Relaxed structures: P42/mnm GeO2(101) on C2/c LaNbO4(110)

3 cells of GeO2(101) on 2 of LaNbO4(110), with [10-1] along [001]; the film is strained by −0.4% and −4.3% in the plane and +1.8% along its normal. The learned potential PET-MAD placed the film on the substrate, for up to three pairs of terminations. DFT then relaxed up to 6 Å on each side of the interface, with the rest of the substrate held and the rest of the film rigid, and the same atoms of each slab alone.

The interface (48 Ge, 16 La, 16 Nb and 160 O atoms), relaxed in r2SCAN+rVV10:
240
Lattice="5.1926 0 0 0.4083 12.7358 0 0 0 53.76" pbc="T T F"
O 4.103 0.055 7.302
O 1.711 6.423 7.302
La 0.149 4.524 7.626
La 2.949 10.892 7.626
O 0.99 2.34 7.938
O 3.79 8.708 7.938
O 3.648 2.993 8.229
O 1.256 9.361 8.229
Nb 5.071 0.952 8.566
Nb 2.678 7.32 8.566
O 4.016 5.997 8.881
O 1.623 12.365 8.881
O 1.329 4.521 9.536
O 4.129 10.889 9.536
Nb 2.545 3.083 9.749
Nb 5.345 9.451 9.749
O 4.008 1.132 10.153
O 1.616 7.499 10.153
O 1.476 1.827 10.702
O 4.277 8.195 10.702
O 3.725 3.812 10.979
O 1.333 10.18 10.979
La 5.108 5.913 11.101
La 2.716 12.281 11.101
La 4.915 2.206 12.378
La 2.523 8.574 12.378
O 1.142 4.269 12.455
O 3.942 10.637 12.455
O 3.453 6.265 12.885
O 1.061 12.633 12.885
O 3.249 0.564 13.208
O 0.857 6.932 13.208
Nb 2.319 4.959 13.709
Nb 5.119 11.327 13.709
O 3.496 3.548 13.947
O 1.103 9.916 13.947
O 0.938 2.141 14.504
O 3.738 8.509 14.504
Nb 2.115 0.73 14.742
Nb 4.915 7.098 14.742
O 1.184 5.125 15.243
O 3.985 11.493 15.243
O 3.78 5.792 15.566
O 1.388 12.16 15.566
O 3.292 1.42 15.996
O 0.899 7.788 15.996
La 4.711 3.483 16.073
La 2.319 9.851 16.073
O 0.734 1.858 17.445
La 2.115 6.162 17.368
O 3.534 8.226 17.445
La 4.915 12.53 17.368
O 3.045 3.853 17.875
O 0.653 10.221 17.875
O 0.449 4.52 18.197
O 3.249 10.888 18.197
Nb 1.911 2.548 18.698
Nb 4.711 8.916 18.698
O 3.087 1.137 18.937
O 0.695 7.505 18.937
O 3.33 6.097 19.494
O 0.938 12.465 19.494
Nb 4.507 4.686 19.732
Nb 2.115 11.054 19.732
O 0.776 2.714 20.233
O 3.576 9.082 20.233
O 3.372 3.381 20.555
O 0.98 9.749 20.555
O 0.491 5.376 20.985
O 3.292 11.744 20.985
La 4.3 1.083 21.083
La 1.914 7.439 21.058
La 4.536 10.079 22.339
La 1.71 3.752 22.357
O 3.071 5.785 22.434
O 2.273 1.378 22.505
O 5.279 7.79 22.598
O 0.535 12.198 22.636
O 4.957 2.366 23.328
O 2.809 8.537 23.291
Nb 4.285 6.55 23.623
Nb 1.53 0.144 23.689
O 0.24 5.093 23.908
O 3.012 11.345 23.921
O 0.66 9.991 24.645
O 2.82 3.595 24.69
Nb 4.18 2.358 25.007
Nb 1.921 8.61 24.973
O 3.021 0.91 25.117
O 3.134 6.724 25.097
O 0.441 0.559 25.201
O 0.592 7.379 25.326
La 4.481 11.589 25.706
La 1.444 5.215 25.889
O 5.09 3.45 26.46
O 2.994 9.114 26.497
O 4.311 1.383 27.577
O 1.844 2.225 27.695
O 4.757 6.06 27.742
O 2.192 11.14 27.683
O 2.146 6.633 27.753
O 4.822 10.467 27.771
Ge 0.213 2.749 28.145
Ge 3.229 9.636 28.271
Ge 2.902 1.116 28.631
Ge 0.662 7.284 28.568
Ge 3.298 5.483 28.657
Ge 0.794 11.535 28.689
O 4.221 3.888 29.065
O 4.341 8.249 29.139
O 1.737 8.757 29.113
O 1.771 4.527 29.201
O 1.462 0.186 29.339
O 4.46 12.485 29.327
O 0.309 2.247 30.1
O 0.584 6.609 30.247
O 3.205 10.37 30.151
O 2.907 1.905 30.256
O 3.213 6.15 30.309
O 0.634 10.777 30.295
Ge 4.148 3.151 30.902
Ge 1.614 5.219 30.908
Ge 1.777 9.52 30.935
Ge 1.39 1.05 30.99
Ge 4.304 7.478 30.954
Ge 4.329 11.639 30.962
O 5.134 0.156 31.74
O 2.71 3.996 31.704
O 5.294 4.411 31.655
O 2.825 8.254 31.702
O 5.457 8.681 31.7
O 2.91 12.498 31.738
O 1.384 1.899 32.64
O 4.025 2.298 32.624
O 1.555 6.098 32.627
O 4.189 6.569 32.642
O 4.277 10.77 32.624
O 1.685 10.355 32.651
Ge 5.107 1.014 33.396
Ge 2.579 3.137 33.394
Ge 5.243 5.26 33.396
Ge 2.715 7.382 33.394
Ge 5.379 9.505 33.396
Ge 2.851 11.627 33.394
O 3.608 0.164 34.153
O 1.133 3.984 34.158
O 3.744 4.409 34.153
O 1.269 8.229 34.158
O 3.88 8.654 34.153
O 1.405 12.475 34.158
O 5.052 1.866 35.088
O 2.469 2.289 35.08
O 5.188 6.111 35.088
O 2.605 6.534 35.08
O 5.324 10.356 35.088
O 2.741 10.779 35.08
Ge 3.553 1.014 35.846
Ge 1.025 3.137 35.845
Ge 3.689 5.26 35.846
Ge 1.161 7.382 35.845
Ge 3.825 9.505 35.846
Ge 1.297 11.627 35.845
O 2.054 0.164 36.603
O 4.772 3.984 36.609
O 2.19 4.409 36.603
O 4.908 8.229 36.609
O 2.326 8.654 36.603
O 5.044 12.475 36.609
O 3.498 1.866 37.538
O 0.915 2.289 37.531
O 3.634 6.111 37.538
O 1.051 6.534 37.531
O 3.77 10.356 37.538
O 1.187 10.779 37.531
Ge 1.999 1.014 38.297
Ge 4.663 3.137 38.296
Ge 2.135 5.26 38.297
Ge 4.799 7.382 38.296
Ge 2.271 9.505 38.297
Ge 4.936 11.627 38.296
O 0.5 0.164 39.054
O 3.218 3.984 39.059
O 0.636 4.409 39.054
O 3.354 8.229 39.059
O 0.772 8.654 39.054
O 3.49 12.475 39.059
O 1.944 1.866 39.989
O 4.553 2.289 39.982
O 2.08 6.111 39.989
O 4.689 6.534 39.982
O 2.216 10.356 39.989
O 4.825 10.779 39.982
Ge 0.445 1.014 40.748
Ge 3.109 3.137 40.746
Ge 0.581 5.26 40.748
Ge 3.245 7.382 40.746
Ge 0.717 9.505 40.748
Ge 3.381 11.627 40.746
O 4.144 0.166 41.505
O 1.662 3.97 41.512
O 4.28 4.411 41.505
O 1.798 8.216 41.512
O 4.417 8.656 41.505
O 1.934 12.461 41.512
O 0.398 1.857 42.438
O 3.007 2.263 42.418
O 0.534 6.103 42.438
O 3.143 6.509 42.418
O 0.67 10.348 42.438
O 3.279 10.754 42.418
Ge 4.103 1.037 43.205
Ge 1.569 3.079 43.199
Ge 4.239 5.282 43.205
Ge 1.705 7.324 43.199
Ge 4.375 9.528 43.205
Ge 1.841 11.569 43.199
O 2.595 0.126 43.888
O 5.314 3.971 43.903
O 2.731 4.371 43.888
O 5.45 8.216 43.903
O 2.868 8.617 43.888
O 5.586 12.461 43.903
O 4.025 1.825 44.93
O 1.457 2.273 44.944
O 4.161 6.07 44.93
O 1.593 6.518 44.944
O 4.297 10.315 44.93
O 1.729 10.763 44.944
Ge 2.496 0.769 45.592
Ge 5.194 3.326 45.611
Ge 2.632 5.014 45.592
Ge 5.33 7.572 45.611
Ge 2.768 9.259 45.592
Ge 5.466 11.817 45.611
O 1.039 0.196 46.445
O 1.175 4.441 46.445
O 1.311 8.687 46.445
O 3.768 3.916 46.482
O 3.904 8.161 46.482
O 4.04 12.407 46.482

The strained slab of P42/mnm GeO2(101) alone (48 Ge and 96 O atoms), relaxed in r2SCAN+rVV10:
144
Lattice="5.1926 0 0 0.4083 12.7358 0 0 0 32" pbc="T T F"
O 4.538 1.835 6.64
O 1.942 2.367 6.603
O 4.674 6.082 6.639
O 2.079 6.613 6.602
O 4.811 10.326 6.636
O 2.215 10.858 6.599
Ge 3.072 1.263 7.48
Ge 0.511 2.961 7.461
Ge 3.209 5.51 7.48
Ge 0.647 7.205 7.461
Ge 3.346 9.754 7.476
Ge 0.784 11.45 7.459
O 1.529 0.21 8.136
O 4.238 4.006 8.123
O 1.669 4.453 8.137
O 4.373 8.251 8.122
O 1.806 8.699 8.137
O 4.511 12.496 8.122
O 2.967 1.905 9.183
O 0.385 2.308 9.166
O 3.104 6.151 9.183
O 0.521 6.553 9.166
O 3.241 10.394 9.18
O 0.656 10.798 9.164
Ge 1.458 0.997 9.867
Ge 4.129 3.198 9.874
Ge 1.594 5.243 9.867
Ge 4.266 7.444 9.874
Ge 1.731 9.488 9.866
Ge 4.402 11.688 9.873
O 5.162 0.173 10.634
O 5.298 4.418 10.634
O 5.435 8.664 10.634
O 2.687 4.014 10.65
O 2.823 8.259 10.65
O 2.96 12.504 10.65
O 1.412 1.867 11.565
O 4.031 2.302 11.557
O 1.548 6.113 11.564
O 4.168 6.549 11.558
O 1.684 10.358 11.564
O 4.304 10.794 11.557
Ge 5.112 1.015 12.326
Ge 2.584 3.138 12.324
Ge 5.248 5.261 12.326
Ge 2.72 7.383 12.324
Ge 5.384 9.506 12.326
Ge 2.856 11.628 12.324
O 3.613 0.165 13.083
O 1.138 3.985 13.088
O 3.749 4.41 13.083
O 1.274 8.23 13.088
O 3.885 8.655 13.083
O 1.41 12.476 13.088
O 5.057 1.867 14.018
O 2.474 2.29 14.01
O 5.193 6.112 14.018
O 2.61 6.535 14.01
O 5.329 10.357 14.018
O 2.746 10.78 14.01
Ge 3.558 1.015 14.776
Ge 1.03 3.138 14.775
Ge 3.694 5.261 14.776
Ge 1.166 7.383 14.775
Ge 3.83 9.506 14.776
Ge 1.302 11.628 14.775
O 2.059 0.165 15.533
O 4.777 3.985 15.539
O 2.195 4.41 15.533
O 4.913 8.23 15.539
O 2.331 8.655 15.533
O 5.049 12.476 15.539
O 3.503 1.867 16.469
O 0.92 2.29 16.461
O 3.639 6.112 16.469
O 1.056 6.535 16.461
O 3.775 10.357 16.469
O 1.192 10.78 16.461
Ge 2.004 1.015 17.227
Ge 4.668 3.138 17.226
Ge 2.14 5.261 17.227
Ge 4.804 7.383 17.226
Ge 2.276 9.506 17.227
Ge 4.941 11.628 17.226
O 0.505 0.165 17.984
O 3.223 3.985 17.99
O 0.641 4.41 17.984
O 3.359 8.23 17.99
O 0.777 8.655 17.984
O 3.495 12.476 17.99
O 1.949 1.867 18.919
O 4.558 2.29 18.912
O 2.085 6.112 18.919
O 4.694 6.535 18.912
O 2.221 10.357 18.919
O 4.83 10.78 18.912
Ge 0.45 1.015 19.678
Ge 3.114 3.138 19.677
Ge 0.586 5.261 19.678
Ge 3.25 7.383 19.677
Ge 0.722 9.506 19.678
Ge 3.386 11.628 19.677
O 4.149 0.166 20.436
O 1.667 3.971 20.442
O 4.285 4.412 20.436
O 1.803 8.217 20.442
O 4.421 8.657 20.436
O 1.939 12.462 20.442
O 3.012 2.264 21.348
O 3.148 6.51 21.348
O 3.284 10.755 21.348
O 0.403 1.858 21.368
O 0.539 6.104 21.368
O 0.675 10.349 21.368
Ge 4.108 1.038 22.135
Ge 1.574 3.079 22.129
Ge 4.244 5.283 22.135
Ge 1.71 7.325 22.129
Ge 4.38 9.529 22.135
Ge 1.846 11.57 22.129
O 2.6 0.127 22.818
O 5.319 3.972 22.833
O 2.736 4.372 22.818
O 5.455 8.217 22.833
O 2.873 8.617 22.818
O 5.591 12.462 22.833
O 4.03 1.826 23.86
O 1.462 2.274 23.874
O 4.166 6.071 23.86
O 1.598 6.519 23.874
O 4.302 10.316 23.86
O 1.734 10.764 23.874
Ge 2.501 0.77 24.522
Ge 5.199 3.327 24.541
Ge 2.637 5.015 24.522
Ge 5.335 7.573 24.541
Ge 2.773 9.26 24.522
Ge 5.471 11.818 24.541
O 1.044 0.197 25.375
O 3.773 3.917 25.412
O 1.18 4.442 25.375
O 3.909 8.162 25.412
O 1.316 8.688 25.375
O 4.045 12.408 25.412
